Relaxed structures from a DFT study of interstitial Cl in Ge4Se3S (P-1)

They can include metastable forms and reference structures, such as a clean host or a free molecule. Learned potentials proposed many of the starting structures, and made any amorphous part.

A periodic cell (ClGe72S18Se54, atomic moments summing to 0.6 μB), relaxed in r2SCAN+rVV10:
145
Lattice="7.2487 8.5952 -10.8559 7.1351 8.7137 10.8612 10.3895 -8.62 10.8881" pbc="T T T"
S 5.524 6.417 -7.077
Se 7.906 9.361 -7.006
Ge 7.907 6.795 -6.748
Ge 7.585 4.639 -4.142
Ge 13.426 4.636 -4.1
Ge 10.042 7.594 -4.112
Ge 12.358 10.397 -4.068
Se 10.108 5.038 -3.848
S 12.425 7.97 -3.769
Se 4.67 2.212 -1.717
Se 7.142 5.072 -1.665
Ge 2.117 1.853 -1.589
Se 10.575 2.17 -1.619
Se 13.009 5.066 -1.609
Se 9.498 7.945 -1.621
Se 11.917 10.853 -1.589
Ge 4.605 4.776 -1.495
Ge 13.941 1.849 -1.413
Ge 8.045 1.851 -1.433
Ge 6.977 7.604 -1.441
Ge 12.857 7.607 -1.405
Ge 11.776 13.401 -1.393
Ge 10.489 4.705 -1.338
Ge 9.404 10.477 -1.298
Cl 3.031 3.539 0.804
Ge 10.831 6.832 1.348
Ge 15.654 12.63 1.349
Ge 6.142 1.004 1.374
Ge 11.944 1.061 1.355
Ge 17.819 1.141 1.402
Ge 16.693 6.865 1.368
Ge 13.279 9.709 1.43
Ge 8.569 3.886 1.457
Ge 14.343 3.925 1.512
Se 3.645 0.569 1.646
Se 9.441 0.679 1.647
Se 6.093 3.544 1.644
Se 11.813 3.587 1.647
Se 8.325 6.441 1.621
Se 14.185 6.473 1.634
Se 10.752 9.366 1.64
Se 16.64 9.401 1.647
Se 13.142 12.255 1.626
Se 15.594 15.162 1.634
Se 15.326 0.698 1.672
Se 17.393 3.661 1.753
S 4.17 -2.234 3.84
S 10.037 -2.228 3.798
S 8.963 3.543 3.834
Se 5.349 6.441 3.842
S 7.832 9.328 3.789
S 13.715 9.345 3.801
Se 10.18 12.271 3.814
Se 6.502 0.7 3.883
Se 12.342 0.698 3.861
S 14.614 3.588 3.904
Se 11.236 6.487 3.852
Se 17.02 6.589 3.909
Se 16.055 12.29 3.857
Ge 12.42 -1.859 4.119
Ge 3.218 0.92 4.124
Ge 9.027 1.123 4.147
S 3.314 3.344 4.147
Ge 5.667 3.898 4.129
Ge 11.337 3.936 4.15
Ge 7.879 6.901 4.103
Ge 13.76 6.922 4.129
Ge 10.22 9.719 4.131
Ge 16.095 9.735 4.137
Ge 12.704 12.698 4.122
Ge 6.555 -1.855 4.157
Ge 14.834 1.139 4.171
Ge 18.59 12.661 4.152
Ge 16.949 4.029 4.303
Ge 19.541 7.109 4.265
Ge 12.05 -3.953 6.679
Ge 8.655 -0.995 6.737
Ge 14.548 -0.983 6.724
Ge 19.381 4.715 6.748
Ge 7.579 4.766 6.741
Ge 9.9 7.547 6.71
Ge 15.753 7.592 6.741
Ge 12.375 10.549 6.697
Ge 10.974 1.809 6.757
Ge 16.877 1.796 6.779
Ge 13.42 4.77 6.751
Ge 18.237 10.559 6.752
Se 14.594 -3.54 6.895
Se 8.708 -3.55 6.997
S 11.041 -0.621 7.048
Se 7.636 2.218 7.035
Se 13.498 2.219 7.038
Se 12.422 7.992 7.002
Se 18.29 7.994 7.02
S 16.933 -0.624 7.076
Se 19.395 2.177 7.092
S 9.971 5.125 7.059
S 21.75 5.127 7.125
S 15.818 5.158 7.058
S 14.763 10.927 7.055
S 20.627 10.926 7.084
Se 9.221 -6.427 9.223
Se 11.639 -3.528 9.182
Se 8.135 -0.657 9.237
Se 14.008 -0.669 9.224
Se 7.051 5.127 9.235
Se 12.921 5.124 9.241
Se 18.798 5.111 9.226
Se 9.476 8.009 9.187
Se 15.337 8.019 9.236
Se 10.556 2.244 9.251
Se 16.412 2.239 9.261
Se 21.224 8.016 9.254
Ge 11.477 -0.999 9.407
Ge 10.392 4.79 9.437
Ge 16.275 4.785 9.431
Ge 9.139 -3.886 9.483
Ge 8.05 1.88 9.534
Ge 13.903 1.864 9.538
Ge 18.718 7.639 9.525
Ge 6.975 7.661 9.49
Ge 12.823 7.663 9.506
Ge 15.275 -1.774 12.239
Ge 14.27 4.011 12.205
Ge 20.174 3.981 12.206
Ge 17.793 1.066 12.315
Ge 10.904 6.783 12.324
Ge 16.724 6.854 12.294
Ge 22.622 6.868 12.31
Ge 11.924 1.123 12.377
Se 12.718 -1.804 12.536
Se 15.266 0.751 12.545
Se 17.66 3.615 12.493
Se 11.767 3.675 12.502
Se 14.196 6.541 12.514
Se 20.091 6.522 12.495
Ge 12.381 -4.139 13.384
Se 14.702 3.677 14.714
S 12.298 0.91 14.765
Ge 14.73 1.152 15.044
Ge 17.234 4.064 14.98
Ge 14.415 -1.053 17.627
Ge 16.846 1.932 17.572
S 19.237 2.316 17.796
Se 16.928 -0.622 17.875

A periodic cell (ClGe32S8Se24, charge -1), relaxed in r2SCAN+rVV10:
65
Lattice="-11.7588 0.0165 -0.0215 3.5389 -2.9523 -10.8487 -3.7098 -11.5476 0.0072" pbc="T T T"
Ge -11.752 -13.387 -9.556
Ge -5.834 -13.447 -9.581
Ge -6.932 -7.64 -9.585
Ge -1.077 -7.59 -9.576
Ge -9.258 -10.568 -9.51
Ge -3.397 -10.521 -9.517
Ge -4.517 -4.829 -9.486
Ge 1.313 -4.658 -9.545
Se -9.416 -8.021 -9.38
Se -8.343 -13.848 -9.279
Se -2.508 -13.683 -9.26
Se -5.909 -10.901 -9.313
Se -7.041 -5.121 -9.265
Se -0.016 -10.878 -9.231
Se -3.57 -7.997 -9.248
Se -1.195 -5.066 -9.25
S -8.747 -10.991 -7.178
S -10.009 -4.919 -7.207
S -2.98 -10.849 -7.121
Se -6.507 -8.028 -7.066
Se -0.613 -7.913 -7.088
S -4.068 -5.142 -7.101
Se -7.581 -2.195 -7.051
Se -1.724 -2.182 -7.059
Ge -9.841 -7.34 -6.921
Ge -8.725 -13.373 -6.793
Ge -6.394 -10.583 -6.827
Ge -0.619 -10.459 -6.793
Ge -7.612 -4.727 -6.784
Ge -2.923 -13.261 -6.736
Ge -3.988 -7.559 -6.72
Ge -1.691 -4.731 -6.738
Cl -10.125 -9.137 -4.872
Ge -7.729 -7.206 -4.217
Ge -8.855 -1.375 -4.195
Ge -6.876 -12.648 -4.13
Ge -4.766 -9.571 -4.056
Ge -2.062 -6.783 -4.072
Ge -5.487 -3.892 -4.143
Ge 0.405 -3.881 -4.09
Se -4.387 -12.126 -3.89
Se -5.307 -6.51 -3.861
Se -6.331 -1.083 -3.878
Ge -11.623 -10.364 -3.788
S -7.277 -9.54 -3.795
Se -11.325 -6.336 -3.84
S -8.946 -3.753 -3.782
S -3.097 -3.523 -3.83
S -2.025 -9.105 -3.601
Se -8.323 -6.617 -1.704
Se -11.889 -3.449 -1.66
Se -9.477 -0.621 -1.683
Se -10.828 -9.381 -1.556
Se -2.485 -6.318 -1.604
Se -5.917 -3.737 -1.605
Se -3.534 -0.736 -1.614
Se -4.754 -9.343 -1.506
Ge -2.657 -3.791 -1.452
Ge -7.297 -9.719 -1.429
Ge -10.825 -6.837 -1.394
Ge -4.968 -6.775 -1.36
Ge -8.44 -4.099 -1.423
Ge -6.045 -1.177 -1.389
Ge -0.214 -0.937 -1.423
Ge -13.362 -9.609 -1.241

A periodic cell (ClGe32S8Se24, charge +1), relaxed in r2SCAN+rVV10:
65
Lattice="-11.7588 0.0165 -0.0215 3.5389 -2.9523 -10.8487 -3.7098 -11.5476 0.0072" pbc="T T T"
Ge -4.788 -4.544 -9.749
Ge -11.79 -13.443 -9.571
Ge -6.935 -7.59 -9.565
Ge -5.921 -13.4 -9.534
Ge -9.316 -10.526 -9.494
Ge -3.471 -10.515 -9.492
Ge -1.06 -7.668 -9.522
Ge 1.257 -4.817 -9.496
Se -8.484 -13.563 -9.408
Se -7.259 -5.057 -9.401
Se -2.534 -13.826 -9.27
Se -0.082 -10.921 -9.31
Se -9.429 -7.979 -9.337
Se -5.981 -10.872 -9.223
Se -1.281 -5.166 -9.151
Se -3.547 -7.976 -9.147
Cl -4.56 -4.691 -7.399
S -2.933 -10.963 -7.133
S -8.946 -10.817 -7.119
Se -0.538 -8.091 -7.064
S -9.96 -5.156 -7.147
Se -7.649 -2.203 -7.074
Se -6.49 -7.916 -7.035
Se -1.775 -2.253 -7.032
Ge -8.837 -13.29 -6.857
Ge -9.798 -7.577 -6.852
Ge -7.534 -4.756 -6.872
Ge -2.97 -13.344 -6.797
Ge -12.28 -10.602 -6.848
Ge -6.584 -10.457 -6.74
Ge -3.92 -8.209 -6.633
Ge -1.06 -4.743 -6.647
S -2.941 -6.124 -5.576
Ge -8.998 -1.151 -4.27
Ge -10.255 -9.716 -4.217
Ge 0.369 -3.86 -4.152
Ge -6.941 -12.576 -4.139
Ge -4.521 -9.66 -4.087
Ge -8.027 -6.888 -4.148
Ge -5.563 -3.871 -4.107
Se -10.207 -12.256 -3.886
Se -4.391 -12.188 -3.873
Ge -1.869 -7.043 -3.869
Se -11.301 -6.446 -3.882
S -7.895 -9.302 -3.813
S -2.051 -9.3 -3.826
Se -5.575 -6.443 -3.807
S -9.002 -3.547 -3.837
S -3.179 -3.412 -3.785
Se -10.775 -9.338 -1.704
Se -2.619 -6.355 -1.692
Se -11.936 -3.499 -1.707
Se -9.498 -0.622 -1.744
Se -4.965 -9.286 -1.605
Se -8.45 -6.406 -1.633
Se -6.068 -3.525 -1.627
Se -3.645 -0.609 -1.631
Ge -2.699 -3.769 -1.461
Ge -13.267 -9.678 -1.364
Ge -7.492 -9.634 -1.408
Ge -8.588 -3.861 -1.442
Ge -6.146 -0.985 -1.362
Ge -0.25 -0.987 -1.379
Ge -10.901 -6.841 -1.268
Ge -5.151 -6.769 -1.338

A periodic cell (ClGe32S8Se24, charge +1), relaxed in r2SCAN+rVV10:
65
Lattice="-11.7588 0.0165 -0.0215 3.5389 -2.9523 -10.8487 -3.7098 -11.5476 0.0072" pbc="T T T"
Ge -6.084 -13.292 -9.913
Ge -3.601 -10.314 -9.847
Se -2.399 -13.904 -9.496
Ge -11.574 -13.479 -9.469
Ge -6.919 -7.702 -9.526
Ge -1.074 -7.684 -9.485
Ge -4.476 -4.797 -9.455
Ge -9.255 -10.647 -9.418
Ge 1.426 -4.993 -9.377
Se -8.472 -13.781 -9.292
Se -6.046 -10.809 -9.277
Se -0.027 -10.996 -9.212
Se -9.423 -8.127 -9.237
Se -3.61 -7.889 -9.223
Se -6.972 -5.174 -9.19
Se -1.081 -5.17 -9.149
Ge -3.419 -12.977 -7.589
S -3.057 -10.809 -7.289
Se -1.915 -2.143 -7.2
S -9.83 -5.338 -7.072
S -8.845 -10.959 -7.025
Se -0.607 -8.103 -6.993
Se -6.524 -7.98 -6.987
S -4.016 -5.101 -7.037
Se -7.457 -2.285 -6.994
Ge -12.366 -10.627 -6.779
Ge -9.807 -7.721 -6.755
Ge -4.987 -1.842 -6.772
Ge -6.47 -10.529 -6.692
Ge -4.009 -7.522 -6.663
Ge -7.454 -4.864 -6.717
Ge -1.643 -4.704 -6.672
Cl 1.357 -2.481 -6.09
Ge -7.878 -6.959 -4.161
Ge -10.187 -9.799 -4.123
Ge -4.327 -9.77 -4.099
Ge -1.989 -6.969 -4.078
Ge -5.419 -3.952 -4.117
Ge -3.072 -1.163 -4.113
Se -5.369 -6.518 -3.853
Ge -11.415 -3.99 -3.87
Ge -8.983 -1.085 -3.936
Se -10.125 -12.312 -3.767
Se -4.266 -12.304 -3.79
S -7.814 -9.378 -3.806
S -3.029 -3.58 -3.773
S -1.951 -9.375 -3.735
Se -11.248 -6.555 -3.748
S -8.983 -3.539 -3.631
Se -10.744 -9.391 -1.592
Se -4.854 -9.348 -1.641
Se -8.334 -6.464 -1.603
Se -2.474 -6.458 -1.596
Se -5.929 -3.623 -1.61
Se -3.485 -0.725 -1.632
Se -9.43 -0.669 -1.469
Ge -13.287 -9.683 -1.368
Ge -7.357 -9.735 -1.444
Ge -4.962 -6.828 -1.352
Ge -2.652 -3.927 -1.371
Se -11.883 -3.571 -1.414
Ge -10.835 -6.86 -1.263
Ge -8.456 -3.921 -1.326
Ge -5.968 -1.109 -1.304
Ge -0.193 -1.035 -1.278

A periodic cell (ClGe32S8Se24, charge +1), relaxed in HSE06:
65
Lattice="-11.7588 0.0165 -0.0215 3.5389 -2.9523 -10.8487 -3.7098 -11.5476 0.0072" pbc="T T T"
Cl -8.814 -11.101 -10.235
Ge -1.077 -7.667 -9.568
Ge -5.78 -13.547 -9.512
Ge -11.7 -13.372 -9.544
Ge -6.953 -7.714 -9.532
Ge -3.362 -10.636 -9.35
Ge -4.446 -4.948 -9.416
Ge 1.387 -4.774 -9.393
Se -3.563 -8.097 -9.265
Se -8.261 -14.007 -9.184
Se -2.429 -13.782 -9.222
Se -5.83 -10.995 -9.249
Se -7.004 -5.196 -9.231
Se -1.133 -5.132 -9.249
Se -9.518 -7.851 -9.083
Se -0.285 -10.851 -9.011
Ge -9.839 -10.132 -8.642
Se -6.48 -8.053 -7.054
S -4.012 -5.26 -7.062
Se -7.548 -2.233 -7.066
Se -0.751 -7.911 -7.004
S -9.971 -4.988 -7.022
Se -1.689 -2.281 -7.027
S -8.797 -10.971 -6.856
S -3.126 -10.933 -6.95
Ge -6.311 -10.557 -6.788
Ge -3.95 -7.655 -6.765
Ge -1.637 -4.83 -6.755
Ge -7.552 -4.757 -6.747
Ge -5.053 -1.935 -6.741
Ge 0.792 -1.819 -6.697
Ge -10.051 -7.322 -6.398
Ge -0.862 -10.392 -6.334
Ge -2.057 -6.907 -4.28
Ge -10.163 -9.765 -4.172
Ge -4.417 -9.796 -4.183
Ge -7.847 -6.961 -4.169
Ge -5.405 -3.976 -4.156
Ge -11.283 -3.893 -4.196
Ge -8.929 -1.196 -4.179
Ge -3.101 -1.164 -4.134
S -2.003 -9.362 -4.023
Se -11.273 -6.451 -4.014
Se -10.136 -12.297 -3.853
Se -5.351 -6.522 -3.901
S -8.887 -3.593 -3.863
Se -4.289 -12.316 -3.836
S -7.799 -9.357 -3.804
S -3.035 -3.572 -3.831
Se -10.755 -9.361 -1.769
Se -2.439 -6.492 -1.777
Ge -13.31 -9.749 -1.683
Se -4.83 -9.381 -1.678
Se -8.274 -6.466 -1.717
Se -11.823 -3.614 -1.695
Se -5.94 -3.595 -1.678
Se -9.382 -0.733 -1.718
Se -3.518 -0.701 -1.644
Ge -10.767 -6.802 -1.521
Ge -2.588 -3.974 -1.488
Ge -8.453 -3.931 -1.491
Ge -7.353 -9.713 -1.432
Ge -4.918 -6.851 -1.41
Ge -0.119 -1.108 -1.353
Ge -6.019 -1.065 -1.35

A periodic cell (ClGe32S8Se24, net moment 1 μB), relaxed in HSE06:
65
Lattice="-11.7588 0.0165 -0.0215 3.5389 -2.9523 -10.8487 -3.7098 -11.5476 0.0072" pbc="T T T"
Cl -8.889 -10.982 -10.07
Ge -1.104 -7.664 -9.586
Ge -7.032 -7.645 -9.562
Ge -5.765 -13.538 -9.524
Ge -11.735 -13.311 -9.549
Ge -3.361 -10.663 -9.365
Ge -4.441 -4.924 -9.437
Ge 1.397 -4.772 -9.395
Se -5.84 -11.01 -9.254
Se -3.583 -8.112 -9.279
Se -1.134 -5.131 -9.252
Se -8.246 -13.985 -9.21
Se -2.454 -13.758 -9.216
Se -9.57 -7.684 -9.239
Se -6.988 -5.137 -9.228
Se -0.376 -10.828 -9.12
Ge -9.913 -10.015 -8.389
Se -6.54 -8.082 -7.078
S -4.022 -5.266 -7.08
Se -7.514 -2.181 -7.064
S -3.115 -10.925 -6.962
Se -0.747 -7.919 -7.042
S -9.98 -4.952 -7.038
Se -1.695 -2.282 -7.026
Ge -6.257 -10.612 -6.779
Ge -4.009 -7.67 -6.79
Ge -1.648 -4.842 -6.759
Ge -7.557 -4.701 -6.752
Ge -2.918 -13.358 -6.698
S -8.608 -11.155 -6.746
Ge -4.967 -2.018 -6.742
Ge -10.004 -7.342 -6.633
Ge -0.799 -10.447 -6.548
Ge -2.027 -6.943 -4.259
Ge -10.144 -9.787 -4.177
Ge -4.365 -9.793 -4.182
Ge -7.859 -6.974 -4.171
Ge -11.284 -3.935 -4.196
Ge -8.932 -1.188 -4.172
Ge -5.412 -3.989 -4.147
Ge -3.093 -1.183 -4.125
S -1.962 -9.372 -3.966
Se -11.251 -6.488 -4.008
Se -5.358 -6.538 -3.893
S -8.896 -3.59 -3.854
Se -10.135 -12.317 -3.82
Se -4.278 -12.323 -3.831
S -7.788 -9.365 -3.771
S -3.035 -3.591 -3.825
Se -2.435 -6.505 -1.759
Se -10.756 -9.359 -1.747
Se -4.828 -9.395 -1.668
Se -8.294 -6.472 -1.713
Se -11.822 -3.616 -1.696
Se -5.949 -3.606 -1.659
Se -9.385 -0.723 -1.701
Ge -13.296 -9.722 -1.615
Se -3.52 -0.709 -1.636
Ge -10.802 -6.811 -1.499
Ge -2.586 -3.991 -1.476
Ge -8.463 -3.945 -1.479
Ge -7.347 -9.72 -1.408
Ge -4.918 -6.868 -1.403
Ge -6.022 -1.077 -1.328
Ge -0.116 -1.106 -1.347

A periodic cell (ClGe32S8Se24, charge -1), relaxed in HSE06:
65
Lattice="-11.7588 0.0165 -0.0215 3.5389 -2.9523 -10.8487 -3.7098 -11.5476 0.0072" pbc="T T T"
Cl -8.902 -10.903 -9.931
Ge -1.121 -7.662 -9.583
Ge -7.114 -7.614 -9.581
Ge -5.75 -13.542 -9.521
Ge -11.768 -13.246 -9.535
Ge -4.438 -4.923 -9.458
Ge -3.342 -10.69 -9.399
Se -9.629 -7.583 -9.37
Ge 1.42 -4.76 -9.428
Se -5.832 -11.029 -9.263
Se -3.603 -8.118 -9.301
Se -1.129 -5.126 -9.261
Se -8.233 -13.985 -9.229
Se -2.486 -13.695 -9.214
Se -0.369 -10.781 -9.173
Se -6.979 -5.113 -9.231
Ge -9.91 -9.961 -8.158
Se -6.598 -8.114 -7.099
Se -0.753 -7.907 -7.054
S -4.02 -5.291 -7.102
S -9.983 -4.925 -7.077
Se -7.496 -2.156 -7.062
S -3.1 -10.91 -6.981
Se -1.693 -2.282 -7.017
Ge -6.22 -10.669 -6.784
Ge -4.054 -7.699 -6.832
Ge -9.974 -7.388 -6.823
Ge -1.645 -4.857 -6.774
Ge -7.582 -4.673 -6.769
Ge -2.906 -13.336 -6.717
S -8.486 -11.328 -6.676
Ge -0.764 -10.449 -6.657
Ge -4.913 -2.126 -6.745
Ge -10.145 -9.789 -4.17
Ge -4.34 -9.795 -4.192
Ge -7.87 -6.976 -4.178
Ge -2.02 -6.944 -4.231
Ge -11.288 -3.951 -4.208
Ge -8.936 -1.174 -4.172
Ge -5.416 -4 -4.14
Ge -3.081 -1.208 -4.116
Se -11.251 -6.498 -3.987
S -1.947 -9.366 -3.916
Se -5.367 -6.55 -3.876
Se -10.138 -12.319 -3.799
Se -4.262 -12.329 -3.829
S -7.793 -9.366 -3.753
S -8.904 -3.579 -3.849
S -3.031 -3.619 -3.818
Se -10.759 -9.351 -1.728
Se -4.834 -9.405 -1.67
Se -8.314 -6.466 -1.714
Se -2.436 -6.519 -1.73
Se -11.821 -3.609 -1.71
Se -9.387 -0.71 -1.692
Ge -13.29 -9.703 -1.558
Se -5.956 -3.606 -1.646
Se -3.523 -0.709 -1.627
Ge -10.827 -6.803 -1.47
Ge -2.584 -4.001 -1.462
Ge -8.474 -3.943 -1.47
Ge -7.346 -9.72 -1.393
Ge -4.923 -6.883 -1.383
Ge -6.025 -1.079 -1.311
Ge -0.114 -1.099 -1.341

A periodic cell (ClGe32S8Se24, charge +1), relaxed in DD-RSH-CAM:
65
Lattice="-11.7588 0.0165 -0.0215 3.5389 -2.9523 -10.8487 -3.7098 -11.5476 0.0072" pbc="T T T"
Cl -8.814 -11.104 -10.229
Ge -11.7 -13.371 -9.559
Ge -1.078 -7.668 -9.583
Ge -5.781 -13.549 -9.521
Ge -6.954 -7.716 -9.544
Ge -3.36 -10.641 -9.352
Ge -4.443 -4.952 -9.42
Ge 1.39 -4.776 -9.396
Se -5.83 -10.995 -9.252
Se -3.567 -8.099 -9.268
Se -1.135 -5.13 -9.252
Se -8.264 -14.008 -9.181
Se -2.432 -13.782 -9.224
Se -7.004 -5.194 -9.233
Se -9.521 -7.846 -9.088
Se -0.29 -10.849 -9.016
Ge -9.84 -10.13 -8.638
Se -6.484 -8.051 -7.055
S -4.014 -5.26 -7.059
Se -7.55 -2.228 -7.068
Se -0.753 -7.908 -7.007
S -9.971 -4.985 -7.018
Se -1.693 -2.281 -7.027
S -3.129 -10.935 -6.945
S -8.795 -10.969 -6.845
Ge -6.309 -10.557 -6.78
Ge -3.951 -7.655 -6.757
Ge -7.552 -4.754 -6.739
Ge -1.638 -4.832 -6.748
Ge -5.053 -1.933 -6.73
Ge 0.792 -1.82 -6.686
Ge -10.049 -7.321 -6.387
Ge -0.863 -10.392 -6.323
Ge -2.057 -6.909 -4.293
Ge -10.164 -9.764 -4.178
Ge -4.418 -9.797 -4.193
Ge -7.846 -6.962 -4.179
Ge -5.403 -3.977 -4.166
Ge -11.282 -3.893 -4.205
Ge -8.928 -1.198 -4.19
Ge -3.101 -1.166 -4.143
S -2.003 -9.363 -4.025
Se -11.27 -6.454 -4.011
Se -10.132 -12.3 -3.852
Se -5.347 -6.524 -3.902
S -8.885 -3.594 -3.868
Se -4.285 -12.32 -3.834
S -7.799 -9.358 -3.808
S -3.034 -3.574 -3.835
Se -10.754 -9.36 -1.767
Se -2.435 -6.493 -1.779
Ge -13.314 -9.747 -1.678
Se -4.828 -9.383 -1.678
Se -8.271 -6.465 -1.719
Se -11.821 -3.616 -1.692
Se -5.939 -3.595 -1.678
Se -9.377 -0.733 -1.718
Se -3.514 -0.701 -1.643
Ge -10.766 -6.798 -1.509
Ge -2.59 -3.973 -1.483
Ge -8.456 -3.927 -1.488
Ge -7.355 -9.71 -1.427
Ge -4.916 -6.85 -1.4
Ge -6.018 -1.062 -1.338
Ge -0.117 -1.107 -1.34

A periodic cell (ClGe32S8Se24, net moment 1 μB), relaxed in DD-RSH-CAM:
65
Lattice="-11.7588 0.0165 -0.0215 3.5389 -2.9523 -10.8487 -3.7098 -11.5476 0.0072" pbc="T T T"
Cl -8.891 -10.983 -10.063
Ge -11.736 -13.308 -9.562
Ge -1.106 -7.664 -9.6
Ge -7.035 -7.647 -9.576
Ge -5.766 -13.54 -9.533
Ge -3.356 -10.668 -9.367
Ge -4.438 -4.927 -9.441
Ge 1.4 -4.777 -9.398
Se -5.839 -11.009 -9.257
Se -3.588 -8.114 -9.281
Se -1.135 -5.129 -9.255
Se -8.249 -13.985 -9.208
Se -2.458 -13.757 -9.218
Se -9.577 -7.682 -9.245
Se -6.988 -5.136 -9.229
Se -0.38 -10.822 -9.122
Ge -9.915 -10.011 -8.382
Se -6.545 -8.081 -7.079
S -4.023 -5.265 -7.077
Se -7.515 -2.176 -7.065
S -3.117 -10.927 -6.958
Se -0.752 -7.915 -7.043
S -9.979 -4.951 -7.034
Se -1.699 -2.28 -7.025
Ge -6.255 -10.613 -6.774
Ge -4.01 -7.67 -6.782
Ge -1.649 -4.843 -6.75
Ge -2.918 -13.358 -6.687
S -8.608 -11.152 -6.74
Ge -7.557 -4.699 -6.742
Ge -4.965 -2.016 -6.732
Ge -10.005 -7.345 -6.62
Ge -0.8 -10.444 -6.536
Ge -2.026 -6.945 -4.271
Ge -10.144 -9.787 -4.184
Ge -4.365 -9.795 -4.192
Ge -7.858 -6.975 -4.182
Ge -5.411 -3.989 -4.157
Ge -11.283 -3.935 -4.205
Ge -8.931 -1.189 -4.183
Ge -3.092 -1.186 -4.134
S -1.96 -9.375 -3.97
Se -11.247 -6.491 -4.008
Se -5.355 -6.541 -3.893
S -8.895 -3.591 -3.859
Se -10.132 -12.319 -3.819
Se -4.274 -12.328 -3.829
S -7.787 -9.366 -3.774
S -3.034 -3.594 -3.829
Se -2.43 -6.507 -1.76
Se -10.755 -9.359 -1.744
Se -4.827 -9.397 -1.668
Se -8.292 -6.471 -1.715
Se -11.82 -3.617 -1.695
Se -5.948 -3.606 -1.658
Se -9.381 -0.722 -1.701
Ge -13.3 -9.719 -1.612
Se -3.517 -0.709 -1.636
Ge -10.801 -6.808 -1.488
Ge -2.588 -3.99 -1.472
Ge -8.466 -3.94 -1.475
Ge -7.349 -9.717 -1.403
Ge -4.915 -6.868 -1.393
Ge -6.021 -1.075 -1.316
Ge -0.114 -1.105 -1.334

A periodic cell (ClGe32S8Se24, charge -1), relaxed in DD-RSH-CAM:
65
Lattice="-11.7588 0.0165 -0.0215 3.5389 -2.9523 -10.8487 -3.7098 -11.5476 0.0072" pbc="T T T"
Cl -8.904 -10.905 -9.925
Ge -1.123 -7.662 -9.596
Ge -7.115 -7.617 -9.593
Ge -5.751 -13.544 -9.53
Ge -11.769 -13.244 -9.549
Ge -4.435 -4.926 -9.462
Ge -3.336 -10.696 -9.403
Se -9.636 -7.586 -9.371
Ge 1.424 -4.764 -9.431
Se -5.831 -11.027 -9.269
Se -3.607 -8.12 -9.302
Se -1.13 -5.123 -9.263
Se -8.237 -13.985 -9.229
Se -2.49 -13.694 -9.215
Se -0.373 -10.774 -9.175
Se -6.98 -5.113 -9.231
Ge -9.912 -9.959 -8.153
Se -6.603 -8.114 -7.1
Se -0.758 -7.901 -7.052
S -4.021 -5.289 -7.099
S -9.983 -4.928 -7.074
Se -7.497 -2.151 -7.063
S -3.101 -10.91 -6.977
Se -1.697 -2.279 -7.015
Ge -6.218 -10.67 -6.781
Ge -4.054 -7.698 -6.823
Ge -9.974 -7.395 -6.807
Ge -1.646 -4.858 -6.764
Ge -7.583 -4.672 -6.759
Ge -2.907 -13.336 -6.706
S -8.489 -11.319 -6.672
Ge -4.911 -2.121 -6.738
Ge -0.763 -10.445 -6.645
Ge -10.146 -9.788 -4.176
Ge -4.34 -9.797 -4.203
Ge -7.87 -6.977 -4.189
Ge -2.019 -6.946 -4.242
Ge -11.287 -3.951 -4.218
Ge -8.936 -1.175 -4.184
Ge -5.415 -4 -4.15
Ge -3.08 -1.212 -4.125
Se -11.246 -6.502 -3.987
S -1.944 -9.369 -3.922
Se -5.364 -6.553 -3.877
S -8.903 -3.579 -3.855
Se -10.135 -12.32 -3.799
Se -4.257 -12.334 -3.828
S -7.793 -9.367 -3.755
S -3.028 -3.623 -3.822
Se -10.759 -9.351 -1.723
Se -4.832 -9.408 -1.669
Se -8.312 -6.464 -1.716
Se -2.431 -6.523 -1.73
Se -11.819 -3.61 -1.71
Se -9.382 -0.709 -1.692
Ge -13.294 -9.699 -1.557
Se -5.956 -3.607 -1.645
Se -3.52 -0.708 -1.627
Ge -10.826 -6.8 -1.458
Ge -2.585 -4.002 -1.458
Ge -8.477 -3.937 -1.466
Ge -7.349 -9.716 -1.388
Ge -4.921 -6.884 -1.373
Ge -6.024 -1.077 -1.301
Ge -0.113 -1.098 -1.329
